Relaxed structures: SrSnO3/SrTi0.25Ge0.75O3 on AgTaO3(001)

Each layer is strained to the substrate's lattice, and an alloy is one ordered cell. In a superlattice, the layers' middles were held while the interfaces relaxed.

Bulk SrTi0.25Ge0.75O3, strained in its (001) plane, started from a⁻a⁻c⁻ tilts (SrTi0.25Ge0.75O3), relaxed in r2SCAN:
{"group": "P2/m", "cell": {"a": 5.554, "b": 5.554, "c": 7.526, "beta": 90.0}, "sites": [["Ge", "1c", 0, 0, 0.5], ["Ge", "1e", 0.5, 0.5, 0], ["Ge", "1h", 0.5, 0.5, 0.5], ["O", "2m", 0.0003, 0, 0.2559], ["O", "2n", 0.4996, 0.5, 0.2521], ["O", "4o", 0.2504, 0.2504, 0.5002], ["O", "4o", 0.2542, 0.2543, 0.9998], ["Sr", "2m", 0.4999, 0, 0.2532], ["Sr", "2n", 0.0001, 0.5, 0.2532], ["Ti", "1a", 0, 0, 0]]}

A superlattice of the two layers (10 Ge, 72 O, 11 Sn, 24 Sr and 3 Ti atoms), relaxed in r2SCAN:
120
Lattice="5.554 0 0 0 5.554 0 -0.0032 -0.0016 47.4301" pbc="T T T"
Sn 0.001 0.001 0.099
O 3.94 1.278 0.093
O 1.276 1.617 0.095
Ge 2.778 2.778 0.106
O 4.279 3.942 0.095
O 1.616 4.281 0.097
Sr 2.78 0 2.049
Sr 0 2.777 2.049
O 2.779 2.778 2.037
O 5.553 0.003 2.119
Sn 0.001 0 4.189
O 1.72 1.06 4.167
O 4.495 1.719 4.166
Sn 2.778 2.777 4.154
O 1.061 3.835 4.167
O 3.836 4.494 4.165
Sr 2.778 0 6.259
O 5.553 -0.001 6.265
Sr 0.001 2.777 6.259
O 2.778 2.777 6.258
Sn 0 -0.001 8.353
O 3.839 1.061 8.354
O 1.062 1.715 8.352
Sn 2.777 2.776 8.353
O 4.492 3.838 8.354
O 1.715 4.492 8.352
O 0.002 -0.001 10.441
Sr 2.777 -0.001 10.441
Sr 0 2.776 10.441
O 2.775 2.776 10.441
Sn 0 -0.001 12.529
O 1.715 1.061 12.53
O 4.492 1.715 12.528
Sn 2.777 2.776 12.529
O 1.062 3.838 12.53
O 3.839 4.492 12.528
Sr 2.777 -0.001 14.617
O 5.552 -0.001 14.617
Sr 0 2.776 14.617
O 2.779 2.776 14.617
O 3.839 1.06 16.703
O 1.062 1.714 16.702
Sn 2.777 2.776 16.703
O 4.492 3.838 16.703
O 1.715 4.491 16.702
Sn 0 5.553 16.699
Sr 0 2.775 18.79
O 2.777 2.775 18.787
O 0 5.552 18.783
Sr 2.777 5.552 18.79
O 1.716 1.061 20.878
O 4.492 1.714 20.877
Sn 2.777 2.775 20.875
O 1.062 3.836 20.878
O 3.837 4.49 20.878
Sn 0 5.552 20.858
O 0.001 5.551 22.937
Sr 0.001 2.773 22.998
O 2.777 2.774 22.97
Sr 2.777 5.551 22.998
Ti 0 5.55 24.848
O 1.39 1.428 24.857
O 4.123 1.387 24.857
Ge 2.777 2.774 24.853
O 4.164 4.12 24.857
O 1.431 4.161 24.857
Sr -0.001 2.774 26.771
O 2.777 2.775 26.75
O -0.001 5.552 26.788
Sr 2.777 5.552 26.771
O 1.393 1.389 28.62
O 4.163 1.392 28.62
Ge 2.776 2.775 28.619
O 1.39 4.158 28.62
O 4.159 4.162 28.62
Ge -0.001 5.552 28.618
Sr -0.001 2.775 30.475
O 2.775 2.775 30.485
O -0.001 5.552 30.453
Sr 2.776 5.552 30.475
Ti -0.001 -0.002 32.377
O 1.411 1.411 32.378
O 4.141 1.411 32.377
Ge 2.776 2.775 32.377
O 1.411 4.14 32.378
O 4.141 4.14 32.377
O -0.002 -0.001 34.303
Sr -0.001 2.776 34.284
O 2.777 2.775 34.275
Sr 2.775 5.552 34.284
Ge -0.002 -0.002 36.141
O 1.389 1.389 36.14
O 4.162 1.389 36.142
Ge 2.775 2.775 36.141
O 1.389 4.162 36.14
O 4.162 4.162 36.141
O -0.001 -0.002 37.978
Sr 2.775 -0.001 37.998
Sr -0.002 2.775 37.998
O 2.774 2.776 38.006
Ti -0.002 0 39.905
O 1.408 1.412 39.907
O 4.139 1.409 39.906
Ge 2.775 2.776 39.911
O 1.412 4.142 39.908
O 4.142 4.139 39.907
Sr 2.775 -0.002 41.813
O 5.55 0 41.834
Sr -0.002 2.776 41.813
O 2.777 2.774 41.811
O 1.402 1.376 43.673
O 4.175 1.404 43.676
Ge 2.775 2.774 43.692
O 1.374 4.149 43.671
O 4.147 4.177 43.674
Ge -0.001 5.552 43.671
O -0.001 -0.002 45.506
Sr -0.002 2.774 45.518
Sr 2.776 5.549 45.517
O 2.773 2.78 45.568
